Relaxed point defects in AgAlO2 (Pna21)

Each is one defect in a periodic cell, named by the atoms that it adds and removes. Nearby atoms may have rearranged, and its site needn't be the most stable one. Unless it was free, the lattice is the bulk crystal's, which may come from another functional.

One interstitial He atom (Ag4Al4HeO8), relaxed in r2SCAN with the lattice free:
17
Lattice="0.0556 -0.0032 5.3852 -5.6593 0.1012 -10.8227 0.1191 -6.9882 0.0019" pbc="T T T"
O -5.332 -6.432 -9.038
O -4.861 -2.195 -8.42
He -4.409 -4.527 -7.452
O -3.497 -5.784 -5.775
Al -5.203 -6.093 -5.383
Ag -5.246 -2.554 -5.364
O -2.721 -3.993 -3.749
O -1.994 -1.326 -3.113
Ag -2.986 -6.353 -2.86
Al -3.126 -2.62 -2.727
O -2.854 -3.027 -1.031
O -0.675 -4.813 -0.301
Ag -2.585 -0.891 -0.112
Al -2.387 -4.409 -0.046
Ag -0.738 -4.546 2.629
Al -0.277 -0.945 2.739
O -0.19 -0.578 4.464
